Relaxed structures from a DFT study of interstitial Cu in Cu3Al (Pmmn)

They can include metastable forms and reference structures, such as a clean host or a free molecule. Learned potentials proposed many of the starting structures, and made any amorphous part.

A periodic cell (Al32Cu97), relaxed in r2SCAN:
129
Lattice="8.3747 0 8.9542 8.3747 0 -8.9542 8.3747 10.2772 0" pbc="T T T"
Al 10.499 2.643 -7.436
Al 14.602 7.748 -7.338
Al 8.541 0.134 -6.028
Cu 12.588 2.638 -5.963
Cu 8.423 2.656 -5.964
Al 12.648 5.288 -5.924
Cu 16.777 7.748 -5.922
Cu 10.533 1.363 -5.202
Cu 6.302 1.46 -5.2
Cu 14.677 3.759 -5.2
Cu 10.521 3.94 -5.202
Cu 15 6.104 -5.151
Cu 18.89 9.044 -5.228
Cu 15 9.391 -5.151
Cu 10.436 6.443 -5.13
Cu 13.531 7.748 -5.007
Cu 8.383 1.318 -3.764
Cu 12.606 1.345 -3.742
Cu 8.397 3.889 -3.742
Cu 12.579 3.871 -3.724
Cu 16.869 6.469 -3.677
Cu 16.869 9.027 -3.677
Cu 12.466 6.362 -3.537
Cu 12.466 9.134 -3.537
Cu 10.521 0.07 -3.015
Al 10.486 2.596 -2.969
Al 18.917 7.748 -3.008
Cu 6.281 0.075 -2.937
Al 6.308 2.632 -2.949
Al 14.683 2.587 -2.949
Cu 10.441 5.136 -2.929
Cu 14.655 5.143 -2.937
Al 10.428 7.748 -2.917
Al 14.738 7.748 -2.922
Al 8.389 0.067 -1.515
Al 12.602 0.053 -1.534
Cu 4.214 2.625 -1.467
Cu 8.399 2.608 -1.497
Cu 12.588 2.594 -1.467
Cu 16.774 2.61 -1.497
Al 8.379 5.183 -1.472
Al 16.763 5.152 -1.515
Cu 8.377 7.748 -1.452
Cu 20.964 7.748 -1.529
Al 4.19 0.088 -1.413
Al 12.565 5.131 -1.413
Cu 12.56 7.748 -1.437
Cu 16.794 7.748 -1.442
Cu 18.859 6.41 -0.837
Cu 18.859 9.086 -0.837
Cu 6.312 1.329 -0.71
Cu 10.505 1.309 -0.711
Cu 14.68 1.313 -0.714
Cu 2.106 1.357 -0.719
Cu 6.306 3.905 -0.714
Cu 10.481 3.861 -0.719
Cu 14.687 3.889 -0.709
Cu 18.88 3.91 -0.711
Cu 10.471 6.449 -0.712
Cu 6.303 6.47 -0.698
Cu 14.643 6.453 -0.741
Cu 10.471 9.046 -0.712
Cu 14.643 9.043 -0.741
Cu 23.052 9.026 -0.698
Cu 20.957 6.431 0.622
Cu 20.957 9.065 0.622
Cu 8.417 1.331 0.735
Cu 16.782 1.357 0.725
Cu 8.407 3.861 0.725
Cu 16.792 3.888 0.735
Cu 16.658 6.394 0.703
Cu 16.658 9.102 0.703
Cu 12.595 1.297 0.769
Cu 4.207 1.372 0.758
Cu 12.582 3.847 0.758
Cu 4.221 3.921 0.769
Cu 8.375 6.474 0.777
Cu 12.575 6.465 0.758
Cu 8.375 9.022 0.777
Cu 12.575 9.03 0.758
Al 18.542 7.748 1.167
Cu 6.268 0.049 1.493
Cu 2.153 0.056 1.465
Cu 14.706 0.067 1.506
Al 6.317 2.592 1.508
Al 10.499 2.575 1.518
Al 14.692 2.626 1.508
Cu 6.331 5.152 1.506
Cu 10.528 5.163 1.465
Cu 14.643 5.169 1.493
Cu 18.886 5.257 1.519
Al 10.48 7.748 1.506
Al 14.654 7.748 1.496
Cu 18.886 10.238 1.519
Cu 20.326 7.748 2.493
Al 8.541 5.084 2.926
Al 8.386 0.028 2.97
Al 4.214 0.054 2.984
Cu 8.422 2.562 2.99
Cu 12.588 2.581 2.991
Al 12.588 5.165 2.984
Al 16.761 5.19 2.97
Cu 12.585 7.748 2.986
Cu 16.762 7.748 2.966
Al 21.023 10.207 3.03
Cu 10.515 6.452 3.727
Cu 14.678 6.469 3.74
Cu 14.678 9.027 3.74
Cu 6.309 1.277 3.752
Cu 10.521 1.278 3.752
Cu 10.533 3.856 3.752
Cu 14.684 3.942 3.752
Cu 18.811 9.052 3.824
Cu 8.397 1.33 5.212
Cu 12.579 1.348 5.23
Cu 8.383 3.901 5.19
Cu 12.607 3.874 5.212
Cu 12.604 6.461 5.195
Cu 16.749 6.471 5.224
Cu 12.604 9.035 5.195
Cu 16.749 9.025 5.224
Cu 10.521 5.149 5.939
Cu 6.312 0.027 5.978
Cu 10.441 0.083 6.026
Al 10.486 2.623 5.985
Cu 14.687 5.192 5.978
Al 14.679 7.748 5.994
Al 12.602 5.165 7.42
Al 8.379 0.035 7.482

A periodic cell (Al32Cu97), relaxed in r2SCAN:
129
Lattice="8.3747 0 8.9542 8.3747 0 -8.9542 8.3747 10.2772 0" pbc="T T T"
Al 14.71 7.814 -7.501
Al 10.603 2.659 -7.397
Al 16.664 10.273 -6.087
Cu 8.393 2.591 -5.976
Al 12.561 5.168 -5.989
Cu 16.768 7.677 -5.976
Cu 12.574 7.782 -5.99
Cu 12.59 2.58 -5.936
Cu 10.438 1.27 -5.247
Cu 10.469 3.882 -5.195
Cu 14.644 3.897 -5.229
Cu 10.479 6.413 -5.206
Cu 14.657 6.446 -5.24
Cu 18.812 8.998 -5.247
Cu 6.27 1.313 -5.091
Cu 14.644 8.956 -5.092
Cu 8.366 1.274 -3.772
Cu 12.533 1.294 -3.759
Cu 8.368 3.838 -3.756
Cu 12.543 3.882 -3.752
Cu 12.568 6.434 -3.759
Cu 16.742 6.43 -3.756
Cu 16.74 8.995 -3.772
Cu 12.546 8.934 -3.633
Al 14.627 2.613 -3.058
Al 10.441 2.56 -2.998
Cu 10.461 5.135 -2.973
Cu 14.651 5.15 -3.003
Al 10.451 7.676 -2.955
Al 18.816 7.708 -2.998
Cu 18.814 10.273 -3.018
Al 6.29 2.578 -2.936
Al 14.665 7.69 -2.937
Cu 14.652 10.273 -2.941
Al 20.865 10.273 -1.554
Cu 4.209 2.595 -1.455
Cu 8.374 2.551 -1.494
Cu 12.504 2.608 -1.542
Cu 16.718 2.6 -1.534
Al 8.371 5.111 -1.521
Al 12.548 5.147 -1.501
Al 16.745 5.157 -1.521
Cu 8.343 7.668 -1.533
Cu 12.584 7.673 -1.455
Cu 16.749 7.717 -1.495
Cu 20.878 7.66 -1.542
Al 12.605 10.273 -1.462
Al 16.742 10.273 -1.511
Cu 14.529 1.382 -0.933
Cu 22.902 8.886 -0.935
Cu 2.181 1.274 -0.793
Cu 10.556 8.994 -0.793
Cu 6.292 1.283 -0.711
Cu 10.437 1.272 -0.74
Cu 18.82 3.843 -0.707
Cu 6.294 3.869 -0.728
Cu 10.459 3.854 -0.728
Cu 14.641 3.872 -0.746
Cu 6.266 6.395 -0.746
Cu 10.445 6.425 -0.706
Cu 14.669 6.398 -0.728
Cu 18.834 6.414 -0.728
Cu 14.666 8.985 -0.711
Cu 18.812 8.996 -0.74
Cu 23.966 10.27 0.536
Cu 8.366 1.274 0.744
Cu 12.499 1.3 0.659
Cu 17.06 1.637 0.681
Cu 8.371 3.802 0.732
Cu 12.583 3.803 0.731
Cu 4.22 3.888 0.732
Cu 16.739 3.983 0.73
Cu 8.364 6.284 0.729
Cu 12.595 6.38 0.732
Cu 16.746 6.466 0.732
Cu 20.958 6.465 0.731
Cu 8.688 8.63 0.681
Cu 16.74 8.994 0.744
Cu 20.874 8.968 0.66
Cu 4.203 1.292 0.757
Cu 12.577 8.976 0.757
Al 14.71 2.455 1.454
Al 6.276 2.578 1.5
Al 10.449 2.553 1.513
Cu 10.485 5.087 1.494
Cu 14.651 5.105 1.493
Cu 6.276 5.163 1.493
Cu 18.859 5.181 1.494
Al 14.651 7.689 1.5
Al 18.824 7.715 1.513
Cu 10.465 10.273 1.452
Cu 14.647 10.273 1.498
Cu 18.824 10.273 1.518
Al 10.604 7.609 1.558
Cu 22.388 10.274 1.993
Cu 12.573 2.485 2.964
Cu 8.33 2.574 2.99
Al 8.38 5.117 2.976
Al 12.561 5.1 2.965
Al 16.754 5.15 2.976
Cu 12.59 7.688 3.018
Cu 16.705 7.694 2.99
Al 12.543 10.273 2.978
Al 16.716 10.273 2.988
Al 20.604 10.272 3.317
Cu 6.263 1.278 3.725
Cu 14.658 3.822 3.715
Cu 10.479 3.855 3.748
Cu 14.644 6.371 3.725
Cu 14.637 8.99 3.725
Cu 10.345 1.35 3.78
Cu 10.469 6.386 3.759
Cu 18.72 8.918 3.781
Cu 8.33 1.29 5.225
Cu 12.568 3.833 5.195
Cu 8.375 3.854 5.193
Cu 12.543 6.386 5.202
Cu 16.749 6.414 5.193
Cu 12.533 8.974 5.196
Cu 16.705 8.978 5.225
Cu 12.547 1.333 5.321
Al 14.627 7.655 5.896
Cu 14.622 10.273 5.92
Cu 18.856 10.273 5.926
Al 10.451 2.592 5.999
Cu 10.461 5.133 5.981
Cu 14.651 5.118 5.951
Al 16.801 10.273 7.406
Al 12.548 5.12 7.453

A periodic cell (Al32Cu97), relaxed in r2SCAN:
129
Lattice="8.3747 0 8.9542 8.3747 0 -8.9542 8.3747 10.2772 0" pbc="T T T"
Al 14.67 7.741 -7.447
Al 10.397 2.569 -7.347
Al 12.711 5.232 -6.038
Cu 16.759 7.736 -5.974
Cu 12.593 7.754 -5.976
Al 8.444 0.11 -5.935
Cu 12.574 2.568 -5.934
Cu 10.797 0.925 -5.164
Cu 14.686 3.865 -5.239
Cu 10.794 4.209 -5.164
Cu 14.703 6.461 -5.213
Cu 10.473 6.555 -5.212
Cu 18.848 8.857 -5.212
Cu 14.692 9.039 -5.213
Cu 6.233 1.265 -5.142
Cu 9.325 2.564 -5.016
Cu 12.553 6.416 -3.775
Cu 16.777 6.443 -3.754
Cu 12.567 8.987 -3.754
Cu 12.665 1.29 -3.689
Cu 12.664 3.848 -3.689
Cu 16.75 8.968 -3.736
Cu 8.259 1.181 -3.546
Cu 8.262 3.955 -3.549
Al 14.713 2.569 -3.02
Cu 14.692 5.168 -3.026
Al 10.479 7.729 -2.961
Al 14.657 7.694 -2.981
Al 18.854 7.685 -2.961
Al 6.224 2.569 -2.928
Al 10.535 2.569 -2.934
Cu 10.451 5.173 -2.95
Cu 14.611 10.233 -2.94
Cu 18.826 10.242 -2.949
Al 4.175 0.004 -1.484
Cu 4.173 2.569 -1.464
Cu 12.59 2.569 -1.454
Cu 16.76 2.569 -1.541
Al 12.559 5.165 -1.527
Al 16.773 5.151 -1.545
Cu 8.384 7.723 -1.479
Cu 12.57 7.706 -1.509
Cu 16.759 7.691 -1.479
Cu 20.944 7.708 -1.509
Al 20.933 10.249 -1.528
Cu 8.356 2.569 -1.448
Al 8.361 5.186 -1.425
Al 16.736 10.228 -1.424
Cu 14.655 1.23 -0.849
Cu 10.439 1.274 -0.753
Cu 10.438 3.864 -0.753
Cu 14.655 3.907 -0.849
Cu 2.099 1.291 -0.71
Cu 6.267 1.27 -0.724
Cu 18.849 3.847 -0.71
Cu 6.267 3.868 -0.723
Cu 10.483 6.427 -0.721
Cu 14.676 6.407 -0.723
Cu 18.851 6.412 -0.726
Cu 6.277 6.455 -0.73
Cu 10.476 9.003 -0.726
Cu 14.651 8.959 -0.73
Cu 18.858 8.987 -0.721
Cu 23.051 9.007 -0.723
Cu 16.753 1.252 0.61
Cu 16.753 3.886 0.609
Cu 12.453 1.214 0.691
Cu 8.371 1.286 0.747
Cu 8.371 3.851 0.747
Cu 12.453 3.923 0.692
Cu 12.588 6.428 0.724
Cu 8.378 6.47 0.747
Cu 20.953 6.455 0.714
Cu 16.753 8.944 0.747
Cu 12.578 8.958 0.713
Cu 20.962 8.986 0.724
Cu 4.172 1.294 0.765
Cu 4.171 3.843 0.766
Cu 16.766 6.395 0.757
Cu 8.391 9.019 0.758
Al 14.338 2.568 1.155
Cu 14.682 0.078 1.508
Al 6.277 2.569 1.494
Al 10.45 2.569 1.484
Cu 10.439 5.147 1.482
Cu 14.682 5.058 1.508
Cu 6.323 5.154 1.454
Cu 18.876 5.164 1.494
Al 10.488 7.69 1.497
Al 14.67 7.673 1.507
Al 18.863 7.723 1.497
Cu 10.502 10.25 1.494
Cu 14.699 10.261 1.453
Cu 18.813 10.267 1.481
Cu 16.122 2.572 2.48
Al 12.713 10.181 2.914
Al 12.557 0.011 2.959
Cu 8.38 2.569 2.975
Cu 12.558 2.568 2.954
Al 16.819 5.028 3.018
Al 12.557 5.126 2.959
Al 8.384 5.152 2.972
Cu 12.594 7.66 2.978
Cu 16.76 7.678 2.979
Al 16.759 10.263 2.972
Cu 6.311 1.272 3.715
Cu 10.474 1.289 3.729
Cu 10.474 3.847 3.729
Cu 10.48 6.375 3.74
Cu 14.692 6.376 3.741
Cu 14.704 8.953 3.741
Cu 18.855 9.039 3.74
Cu 14.606 3.873 3.813
Cu 8.4 1.281 5.184
Cu 12.545 1.292 5.212
Cu 12.545 3.845 5.213
Cu 8.4 3.856 5.184
Cu 12.567 6.428 5.2
Cu 16.75 6.446 5.218
Cu 12.553 8.999 5.178
Cu 16.777 8.972 5.2
Cu 14.692 10.247 5.928
Cu 10.482 0.012 5.967
Al 10.476 2.568 5.983
Cu 10.483 5.125 5.967
Cu 14.612 5.181 6.015
Al 14.656 7.721 5.973
Al 16.773 10.264 7.409
Al 12.55 5.133 7.471

A periodic cell (Al32Cu97), relaxed in r2SCAN:
129
Lattice="8.3747 0 8.9542 8.3747 0 -8.9542 8.3747 10.2772 0" pbc="T T T"
Al 10.484 2.629 -7.541
Al 14.661 7.693 -7.439
Al 8.311 0.012 -6.032
Cu 8.394 2.617 -6.017
Cu 12.608 2.624 -6.026
Al 12.564 5.164 -5.985
Cu 16.769 7.685 -6.018
Cu 12.528 7.69 -5.939
Cu 10.583 1.398 -5.416
Cu 6.181 1.291 -5.277
Cu 14.555 9.011 -5.278
Cu 10.47 3.889 -5.23
Cu 14.653 3.871 -5.212
Cu 10.443 6.415 -5.212
Cu 14.667 6.442 -5.19
Cu 9.518 0.009 -3.946
Cu 12.614 1.317 -3.825
Cu 8.051 1.655 -3.804
Cu 12.528 3.82 -3.752
Cu 8.372 4.001 -3.755
Cu 16.747 6.3 -3.754
Cu 12.516 6.397 -3.752
Cu 16.423 8.645 -3.803
Cu 12.534 8.993 -3.727
Cu 6.272 0.012 -3.032
Al 10.401 2.472 -3.03
Al 14.663 2.57 -2.97
Cu 10.461 5.122 -2.991
Cu 14.627 5.104 -2.99
Al 10.461 7.707 -2.984
Al 18.776 7.831 -3.031
Al 6.134 2.675 -2.927
Al 14.507 7.625 -2.926
Cu 11.099 0.014 -2.493
Al 8.447 0.012 -1.616
Al 4.194 0.012 -1.506
Cu 12.538 2.502 -1.52
Cu 4.147 2.597 -1.466
Cu 8.344 2.608 -1.506
Cu 16.781 2.591 -1.493
Al 12.55 5.117 -1.518
Al 16.732 5.134 -1.508
Al 8.357 5.167 -1.508
Cu 8.407 7.711 -1.493
Cu 12.521 7.704 -1.465
Cu 16.719 7.694 -1.506
Cu 20.913 7.799 -1.52
Al 12.882 0.012 -1.167
Cu 2.1 1.295 -0.759
Cu 6.299 1.286 -0.777
Cu 10.454 3.839 -0.769
Cu 18.842 3.913 -0.759
Cu 10.467 6.388 -0.759
Cu 18.829 6.463 -0.77
Cu 10.474 9.007 -0.759
Cu 14.674 9.015 -0.777
Cu 14.766 1.366 -0.703
Cu 6.268 3.898 -0.725
Cu 14.633 3.872 -0.736
Cu 6.258 6.429 -0.736
Cu 14.643 6.402 -0.725
Cu 23.141 8.935 -0.703
Cu 10.467 1.329 -0.621
Cu 18.842 8.973 -0.622
Cu 4.204 1.311 0.712
Cu 8.372 1.291 0.699
Cu 16.782 1.307 0.741
Cu 4.194 3.899 0.718
Cu 8.369 3.855 0.714
Cu 12.544 3.851 0.711
Cu 16.737 3.871 0.709
Cu 8.362 6.431 0.709
Cu 12.569 6.403 0.718
Cu 16.744 6.447 0.714
Cu 20.918 6.451 0.711
Cu 8.407 8.995 0.741
Cu 12.578 8.991 0.712
Cu 16.747 9.012 0.698
Cu 12.565 1.351 0.837
Cu 20.94 8.952 0.837
Cu 2.115 0.013 1.437
Cu 14.63 0.012 1.442
Al 10.484 7.672 1.412
Cu 6.298 0.012 1.452
Cu 10.46 0.012 1.529
Al 6.295 2.577 1.472
Al 10.447 2.595 1.534
Al 14.661 2.608 1.515
Cu 10.461 5.135 1.467
Cu 14.65 5.15 1.497
Cu 6.276 5.152 1.497
Cu 18.836 5.167 1.467
Al 14.67 7.725 1.472
Al 18.821 7.707 1.533
Al 4.246 0.013 2.916
Al 8.366 5.128 2.949
Al 16.741 5.173 2.949
Cu 12.608 7.677 2.928
Al 8.37 0.012 2.96
Al 12.507 0.013 3.008
Cu 8.363 2.568 2.976
Cu 12.528 2.612 3.015
Al 12.564 5.138 2.969
Cu 16.738 7.734 2.975
Cu 10.584 8.904 3.536
Cu 6.301 1.289 3.73
Cu 10.443 3.887 3.742
Cu 10.471 6.413 3.724
Cu 14.653 6.431 3.742
Cu 14.675 9.013 3.73
Cu 10.445 1.3 3.759
Cu 14.667 3.86 3.764
Cu 18.82 9.003 3.759
Cu 12.613 8.985 5.13
Cu 8.371 1.291 5.214
Cu 12.535 1.308 5.227
Cu 8.366 3.818 5.202
Cu 12.517 3.904 5.202
Cu 12.528 6.481 5.202
Cu 16.74 6.483 5.202
Cu 16.746 9.01 5.214
Cu 6.287 0.012 5.988
Cu 10.465 0.012 5.968
Al 10.461 2.595 5.97
Cu 10.461 5.18 5.963
Cu 14.627 5.198 5.964
Al 14.663 7.731 5.983
Al 12.55 5.184 7.436
Al 8.395 0.012 7.458

A periodic cell (Al32Cu97), relaxed in r2SCAN:
129
Lattice="8.3747 0 8.9542 8.3747 0 -8.9542 8.3747 10.2772 0" pbc="T T T"
Al 14.649 7.682 -7.441
Al 10.546 2.577 -7.343
Cu 12.559 7.687 -5.969
Cu 16.726 7.668 -5.97
Al 16.606 10.19 -6.034
Cu 8.371 2.577 -5.928
Al 12.5 5.037 -5.93
Cu 10.148 0.932 -5.156
Cu 6.258 1.28 -5.233
Cu 10.149 4.22 -5.156
Cu 14.627 6.384 -5.207
Cu 10.471 6.566 -5.205
Cu 18.846 8.865 -5.205
Cu 14.615 8.962 -5.207
Cu 14.712 3.881 -5.136
Cu 11.616 2.576 -5.013
Cu 16.766 9.007 -3.77
Cu 8.28 1.298 -3.683
Cu 8.28 3.856 -3.683
Cu 16.751 6.436 -3.748
Cu 12.569 6.454 -3.73
Cu 12.542 8.98 -3.748
Cu 12.682 1.191 -3.543
Cu 12.682 3.963 -3.544
Al 6.231 2.577 -3.014
Al 10.465 7.738 -2.955
Al 14.662 7.729 -2.975
Al 18.84 7.693 -2.955
Cu 14.627 10.255 -3.02
Al 10.41 2.577 -2.927
Al 14.72 2.577 -2.922
Cu 10.493 5.182 -2.942
Cu 14.707 5.189 -2.934
Cu 18.867 10.249 -2.942
Cu 4.184 2.577 -1.534
Cu 16.771 2.577 -1.458
Al 16.769 5.142 -1.478
Al 8.385 5.173 -1.521
Cu 8.374 7.714 -1.503
Cu 12.56 7.731 -1.473
Cu 16.749 7.716 -1.503
Cu 20.934 7.7 -1.473
Al 12.546 10.272 -1.539
Al 16.76 10.258 -1.521
Cu 8.354 2.577 -1.447
Cu 12.588 2.577 -1.443
Al 12.583 5.194 -1.419
Al 20.958 10.237 -1.418
Cu 6.289 1.239 -0.843
Cu 6.289 3.915 -0.842
Cu 2.096 1.299 -0.704
Cu 10.506 1.282 -0.747
Cu 14.677 1.278 -0.718
Cu 10.506 3.872 -0.747
Cu 14.677 3.875 -0.717
Cu 18.845 3.855 -0.704
Cu 6.268 6.415 -0.717
Cu 10.461 6.436 -0.715
Cu 18.843 6.42 -0.72
Cu 14.668 6.463 -0.724
Cu 10.468 9.011 -0.72
Cu 14.643 9.016 -0.717
Cu 18.836 8.995 -0.715
Cu 23.042 8.968 -0.724
Cu 4.191 1.26 0.616
Cu 4.191 3.894 0.616
Cu 8.49 1.223 0.698
Cu 8.491 3.931 0.698
Cu 8.357 6.437 0.73
Cu 16.741 6.463 0.719
Cu 8.367 8.967 0.719
Cu 16.731 8.994 0.73
Cu 12.573 1.295 0.753
Cu 16.773 1.303 0.771
Cu 12.573 3.859 0.753
Cu 16.773 3.851 0.771
Cu 20.927 6.404 0.764
Cu 12.566 6.478 0.753
Cu 12.553 9.027 0.764
Cu 20.941 8.953 0.753
Al 6.606 2.577 1.162
Cu 6.262 0.086 1.514
Al 10.494 2.577 1.491
Al 14.668 2.577 1.5
Cu 6.262 5.067 1.514
Cu 10.505 5.155 1.488
Cu 14.621 5.162 1.46
Cu 18.817 5.173 1.501
Al 10.456 7.699 1.503
Al 14.649 7.749 1.513
Al 18.831 7.732 1.503
Cu 10.442 10.258 1.5
Cu 18.88 10.276 1.488
Cu 22.995 10.269 1.46
Cu 4.822 2.578 2.487
Al 16.607 5.24 2.921
Al 8.387 0.019 2.965
Al 4.125 0.117 3.024
Cu 8.386 2.577 2.96
Cu 12.564 2.577 2.981
Al 8.387 5.135 2.965
Al 12.56 5.16 2.978
Cu 12.56 7.744 2.985
Cu 16.725 7.762 2.984
Al 20.934 10.271 2.978
Cu 10.47 1.298 3.734
Cu 10.47 3.856 3.734
Cu 14.633 3.873 3.721
Cu 10.464 6.383 3.746
Cu 14.616 6.469 3.747
Cu 14.627 9.046 3.747
Cu 18.839 9.048 3.746
Cu 6.337 1.272 3.818
Cu 8.399 1.3 5.218
Cu 12.544 1.29 5.19
Cu 8.399 3.854 5.218
Cu 12.544 3.864 5.19
Cu 16.766 6.424 5.184
Cu 12.542 6.451 5.206
Cu 12.569 8.977 5.224
Cu 16.752 8.995 5.206
Cu 14.627 5.176 5.934
Cu 10.462 0.021 5.973
Al 10.469 2.577 5.989
Cu 10.462 5.133 5.973
Al 14.662 7.702 5.979
Cu 14.707 10.242 6.02
Al 12.546 5.16 7.415
Al 8.394 0.012 7.476

A periodic cell (Al32Cu97), relaxed in r2SCAN:
129
Lattice="8.3747 0 8.9542 8.3747 0 -8.9542 8.3747 10.2772 0" pbc="T T T"
Al 10.472 2.507 -7.542
Al 14.659 7.689 -7.484
Cu 8.382 2.519 -6.019
Cu 12.596 2.511 -6.028
Al 12.609 5.123 -6.039
Cu 12.597 7.736 -6.027
Cu 16.726 7.68 -5.98
Al 16.729 10.24 -6.006
Cu 10.571 3.738 -5.417
Cu 10.573 6.511 -5.42
Cu 10.459 1.247 -5.231
Cu 6.28 1.276 -5.192
Cu 14.664 3.847 -5.226
Cu 14.663 6.4 -5.225
Cu 14.641 8.983 -5.213
Cu 18.806 8.998 -5.214
Cu 9.509 5.128 -3.949
Cu 8.361 1.136 -3.756
Cu 12.516 1.315 -3.754
Cu 8.041 3.482 -3.805
Cu 12.602 3.818 -3.827
Cu 12.601 6.427 -3.825
Cu 12.516 8.931 -3.754
Cu 16.728 8.93 -3.753
Cu 16.734 6.402 -3.741
Cu 10.449 0.013 -2.993
Al 14.652 2.566 -2.972
Al 10.39 2.663 -3.032
Cu 14.65 5.124 -2.967
Al 10.39 7.582 -3.032
Al 14.651 7.681 -2.972
Al 18.824 7.706 -2.985
Cu 14.615 10.215 -2.991
Al 6.123 2.461 -2.929
Cu 11.088 5.118 -2.493
Al 8.436 5.123 -1.618
Al 12.538 0.019 -1.52
Cu 4.136 2.539 -1.467
Cu 8.332 2.528 -1.508
Cu 16.77 2.545 -1.495
Cu 12.526 2.634 -1.521
Al 16.758 5.123 -1.498
Cu 12.527 7.614 -1.521
Cu 8.332 7.72 -1.507
Cu 16.77 7.702 -1.495
Cu 20.884 7.709 -1.466
Al 12.538 10.228 -1.52
Al 16.72 10.246 -1.51
Al 12.871 5.125 -1.167
Cu 2.081 1.222 -0.76
Cu 10.442 1.296 -0.771
Cu 6.287 3.85 -0.778
Cu 18.837 3.841 -0.76
Cu 6.287 6.398 -0.779
Cu 18.837 6.406 -0.76
Cu 10.442 8.95 -0.771
Cu 18.83 9.025 -0.76
Cu 6.256 1.237 -0.727
Cu 14.62 1.264 -0.737
Cu 14.755 3.769 -0.705
Cu 14.755 6.478 -0.705
Cu 14.621 8.984 -0.737
Cu 23.005 9.011 -0.726
Cu 10.455 3.805 -0.622
Cu 10.456 6.439 -0.624
Cu 4.182 1.237 0.717
Cu 8.357 1.281 0.713
Cu 12.532 1.285 0.71
Cu 16.725 1.265 0.708
Cu 4.192 3.825 0.71
Cu 8.36 3.846 0.697
Cu 16.77 3.829 0.74
Cu 8.36 6.402 0.696
Cu 16.77 6.419 0.74
Cu 20.941 6.422 0.711
Cu 8.357 8.967 0.713
Cu 12.532 8.963 0.71
Cu 16.725 8.983 0.708
Cu 20.932 9.011 0.717
Cu 12.553 3.785 0.836
Cu 12.553 6.463 0.836
Cu 14.618 5.124 1.441
Cu 18.852 5.123 1.435
Al 18.847 7.741 1.411
Cu 10.449 0.001 1.466
Al 10.435 2.541 1.533
Al 14.649 2.527 1.514
Al 6.284 2.559 1.471
Cu 6.286 5.124 1.45
Cu 10.448 5.124 1.527
Al 10.435 7.706 1.531
Al 14.649 7.721 1.514
Cu 10.449 10.247 1.466
Cu 14.639 10.262 1.496
Cu 23.013 10.263 1.496
Al 8.354 0.008 2.948
Al 16.674 5.124 2.921
Cu 16.757 7.728 2.936
Cu 12.516 2.524 3.014
Cu 8.351 2.567 2.974
Al 8.358 5.124 2.958
Al 12.495 5.124 3.007
Cu 12.516 7.723 3.013
Al 12.552 10.249 2.968
Al 20.926 10.276 2.968
Cu 10.431 1.249 3.741
Cu 6.266 1.265 3.741
Cu 14.544 3.845 3.676
Cu 14.544 6.403 3.676
Cu 18.833 9.001 3.723
Cu 10.433 3.836 3.758
Cu 10.434 6.411 3.758
Cu 14.655 8.971 3.763
Cu 12.505 1.231 5.201
Cu 8.354 1.317 5.201
Cu 8.36 3.845 5.213
Cu 12.523 3.827 5.226
Cu 12.523 6.42 5.226
Cu 16.411 6.768 5.15
Cu 12.505 9.016 5.2
Cu 16.736 9.113 5.199
Cu 14.635 5.123 5.921
Cu 6.24 0.032 5.963
Al 10.449 2.54 5.969
Cu 10.453 5.123 5.966
Al 14.496 7.788 6.027
Cu 18.824 10.233 5.962
Al 8.346 0.002 7.444
Al 12.557 5.124 7.447
